Relaxed structures: ZnIn5Te8

One point defect at a time was put into ZnIn5Te8: In vacancy (site 1 of 4); Te vacancy (site 2 of 4); Te vacancy (site 4 of 4). The perfect cell has 28 atoms. Its lattice was held, and the atoms relaxed.

ZnIn5Te8 (C2), relaxed in r2SCAN:
{"group": "C2", "cell": {"a": 8.967, "b": 12.599, "c": 8.952, "beta": 90.05}, "sites": [["In", "2a", 0, 0.5036, 0], ["In", "2b", 0, 0.5, 0.5], ["In", "2b", 0, 0.998, 0.5], ["In", "4c", 0.2499, 0.2507, 0.7581], ["Te", "4c", 0.0161, 0.8709, 0.7635], ["Te", "4c", 0.0254, 0.3606, 0.2478], ["Te", "4c", 0.2359, 0.1299, 0.022], ["Te", "4c", 0.2479, 0.1404, 0.481], ["Zn", "2a", 0, 0.0009, 0]]}

ZnIn5Te8 (C2), relaxed in PBEsol:
{"group": "C2", "cell": {"a": 8.717, "b": 12.464, "c": 8.709, "beta": 90.07}, "sites": [["In", "2a", 0, 0.4969, 0], ["In", "2b", 0, 0.001, 0.5], ["In", "2b", 0, 0.5016, 0.5], ["In", "4c", 0.2492, 0.2479, 0.7564], ["Te", "4c", 0.0321, 0.1313, 0.2375], ["Te", "4c", 0.041, 0.6435, 0.7522], ["Te", "4c", 0.2361, 0.8668, 0.966], ["Te", "4c", 0.2492, 0.8574, 0.5337], ["Zn", "2a", 0, 0.9987, 0]]}

ZnIn5Te8 (C2), relaxed in r2SCAN+D4:
{"group": "C2", "cell": {"a": 8.867, "b": 12.565, "c": 8.86, "beta": 90.04}, "sites": [["In", "2a", 0, 0.5034, 0], ["In", "2b", 0, 0.4992, 0.5], ["In", "2b", 0, 0.9986, 0.5], ["In", "4c", 0.2497, 0.7508, 0.2419], ["Te", "4c", 0.0204, 0.8704, 0.7632], ["Te", "4c", 0.0295, 0.3592, 0.2475], ["Te", "4c", 0.2362, 0.131, 0.0259], ["Te", "4c", 0.2485, 0.1413, 0.4771], ["Zn", "2a", 0, 0.0013, 0]]}

A neutral In vacancy (site 1 of 4) in ZnIn5Te8 (C2), 28-atom cell, relaxed in r2SCAN:
27
Lattice="-8.967 0 -0.0124 4.4787 -6.2996 8.9586 4.4787 6.2996 8.9586" pbc="T T T"
Te -2.235 -1.701 4.31
In -4.503 0.054 4.416
In 0.027 0.046 4.474
Te 2.246 -1.747 4.674
In -2.189 -3.257 6.723
Te -4.278 1.715 6.729
Te -4.641 -4.686 6.815
Te -0.108 1.637 6.814
Te 0.123 -4.793 6.871
In 2.25 3.247 6.864
Te 2.135 -1.646 8.82
Te -2.214 4.864 8.823
In 4.479 -0.067 8.959
Zn -0.005 -0.001 8.952
Zn 4.479 6.146 8.959
Te -2.145 -1.646 9.085
Te 2.204 4.864 9.082
Te -0.132 -4.793 11.034
In -2.26 3.247 11.04
Te 4.631 -4.686 11.09
Te 0.099 1.637 11.09
In 2.18 -3.257 11.182
Te 4.269 1.715 11.175
Te -2.256 -1.747 13.231
In -0.036 0.046 13.43
In 4.494 0.054 13.489
Te 2.226 -1.701 13.595

A neutral In vacancy (site 1 of 4) in ZnIn5Te8 (C2), 28-atom cell, relaxed in PBEsol:
27
Lattice="-8.7174 0 -0.0033 4.3453 -6.2321 8.7103 4.3453 6.2321 8.7103" pbc="T T T"
Te -2.172 -1.74 4.101
In -4.394 0.042 4.299
In 0.027 0.039 4.348
Te 2.175 -1.79 4.643
In -2.118 -3.229 6.541
Te -4.081 1.761 6.542
Te -4.606 -4.584 6.647
Te -0.201 1.66 6.635
In 2.172 3.231 6.678
Te 0.141 -4.835 6.809
Te 2.056 -1.666 8.493
Te -2.078 4.882 8.548
Zn -0.013 0.001 8.709
In 4.345 -0.05 8.71
Zn 4.345 6.114 8.71
Te -2.083 -1.666 8.924
Te 2.052 4.882 8.869
Te -0.168 -4.835 10.609
In -2.199 3.231 10.739
Te 4.58 -4.584 10.77
Te 0.174 1.66 10.782
In 2.091 -3.229 10.876
Te 4.054 1.761 10.875
Te -2.202 -1.79 12.774
In -0.054 0.039 13.07
In 4.367 0.042 13.118
Te 2.145 -1.74 13.316

A neutral Te vacancy (site 2 of 4) in ZnIn5Te8 (C2), 28-atom cell, relaxed in r2SCAN:
27
Lattice="-8.967 0 -0.0124 4.4787 -6.2996 8.9586 4.4787 6.2996 8.9586" pbc="T T T"
In -4.513 -0.032 0.131
Te -4.584 1.683 2.397
Te -2.154 -1.82 4.204
In 0.022 0.003 4.45
Te 2.263 -1.715 4.567
In -4.301 0.033 4.952
In -2.224 -3.097 6.732
Te -4.586 -4.689 6.789
Te 0.19 -4.645 6.787
Te -0.149 1.642 6.771
In 2.479 2.806 7.241
In -4.824 0.417 7.936
Te 1.997 -1.552 8.653
Te -2.362 4.655 8.808
Te -2.57 -1.305 8.878
Zn -0.206 -0.038 8.876
Zn 4.491 -6.265 8.995
Te 2.335 4.763 9.312
In 2.283 -3.084 11.018
Te 4.681 -4.607 11.098
Te 4.337 1.448 11.109
Te 0.074 1.538 11.079
In -2.331 3.048 11.161
In -0.006 -0.029 13.443
In 4.585 -0.092 13.46
Te -2.143 -1.897 13.602
Te 2.263 -1.77 13.571

A neutral Te vacancy (site 2 of 4) in ZnIn5Te8 (C2), 28-atom cell, relaxed in PBEsol:
27
Lattice="-8.7174 0 -0.0033 4.3453 -6.2321 8.7103 4.3453 6.2321 8.7103" pbc="T T T"
In -4.366 -0.016 0.134
Te -4.533 1.694 2.385
Te -2.107 -1.871 4.015
In 0.001 -0.004 4.331
Te 2.207 -1.738 4.53
In -4.141 0.022 4.841
Te -4.549 -4.594 6.616
Te 0.287 -4.529 6.599
In -2.16 -3.067 6.574
Te -0.273 1.658 6.59
In 2.398 2.755 6.981
In -4.674 0.395 7.768
Te 1.921 -1.574 8.356
Te -2.299 4.593 8.473
Zn -0.22 -0.033 8.644
Zn 4.355 -6.196 8.737
Te -2.509 -1.348 8.759
Te 2.28 4.663 9.109
In 2.213 -3.049 10.743
Te 4.126 1.501 10.74
Te 4.622 -4.531 10.788
Te 0.152 1.572 10.759
In -2.256 3.046 10.839
Te -2.116 -1.92 13.121
In 4.441 -0.067 13.073
In -0.025 -0.026 13.071
Te 2.189 -1.78 13.297

A neutral Te vacancy (site 4 of 4) in ZnIn5Te8 (C2), 28-atom cell, relaxed in r2SCAN:
27
Lattice="-8.967 0 -0.0124 4.4787 -6.2996 8.9586 4.4787 6.2996 8.9586" pbc="T T T"
In -4.485 0.003 0.063
In 0.503 -0.571 4.168
Te -2.209 -1.615 4.344
In -4.948 -0.321 4.66
Te 0.115 1.294 6.512
Te -4.626 -4.609 6.737
Te 0.199 -4.572 6.725
In -2.241 -3.07 6.702
Te -4.167 1.772 6.749
In 2.296 3.068 6.778
Te -2.312 4.686 8.802
Te 2.139 -1.548 8.866
In -4.464 0.027 8.941
Zn -0.061 0.101 8.937
Te -2.15 -1.6 9.133
Te 2.352 4.722 9.071
Te 4.751 -4.76 11.065
In 2.355 -3.25 11.142
Te -0.181 1.834 11.088
Te 4.086 1.687 11.217
Te -0.094 -4.608 11.256
In -2.617 3.557 11.476
Te -2.239 -1.699 13.265
In -0.021 0.14 13.324
In 4.453 0.002 13.439
Te 2.188 -1.703 13.589
Zn 0.045 0.04 17.81

A neutral Te vacancy (site 4 of 4) in ZnIn5Te8 (C2), 28-atom cell, relaxed in PBEsol:
27
Lattice="-8.7174 0 -0.0033 4.3453 -6.2321 8.7103 4.3453 6.2321 8.7103" pbc="T T T"
In -4.383 0.007 0.067
In 0.638 -0.564 4.092
Te -2.146 -1.57 4.173
In -4.837 -0.282 4.551
Te 0.036 1.298 6.328
Te 0.271 -4.463 6.55
In -2.196 -3.029 6.521
Te -3.987 1.783 6.548
Te -4.595 -4.522 6.567
In 2.218 3.052 6.595
Te 2.048 -1.593 8.54
Te -2.273 4.58 8.464
In -4.365 0.023 8.705
Zn -0.07 0.086 8.708
Te 2.285 4.645 8.915
Te -2.101 -1.622 8.977
Te 4.716 -4.688 10.767
Te -0.092 1.845 10.764
In 2.3 -3.232 10.851
Te 3.808 1.716 10.899
Te -0.188 -4.508 10.974
In -2.563 3.453 11.137
Te -2.201 -1.724 12.818
In -0.029 0.119 12.965
In 4.307 0.019 13.07
Te 2.117 -1.741 13.31
Zn 0.025 0.037 17.323

A neutral Te vacancy (site 4 of 4) in ZnIn5Te8 (C2), 28-atom cell, relaxed in r2SCAN+D4:
27
Lattice="-8.8667 0 -0.0119 4.4282 -6.2824 8.8658 4.4282 6.2824 8.8658" pbc="T T T"
In -4.44 0.008 0.062
In 0.57 -0.57 4.147
Te -2.185 -1.581 4.286
In -4.913 -0.301 4.626
Te 0.088 1.303 6.445
In -2.222 -3.052 6.626
Te -4.603 -4.582 6.666
Te 0.22 -4.54 6.653
Te -4.098 1.773 6.675
In 2.267 3.065 6.715
Te 2.105 -1.568 8.746
Te -2.286 4.656 8.677
In -4.421 0.016 8.845
Zn -0.064 0.098 8.849
Te 2.329 4.706 9.006
Te -2.127 -1.611 9.066
Te 4.737 -4.745 10.957
In 2.342 -3.251 11.031
Te -0.16 1.839 10.965
Te 3.987 1.684 11.094
Te -0.114 -4.586 11.152
In -2.605 3.521 11.345
Te -2.216 -1.707 13.106
In -0.019 0.134 13.185
In 4.402 0.004 13.301
Te 2.164 -1.715 13.473
Zn 0.048 0.042 17.623
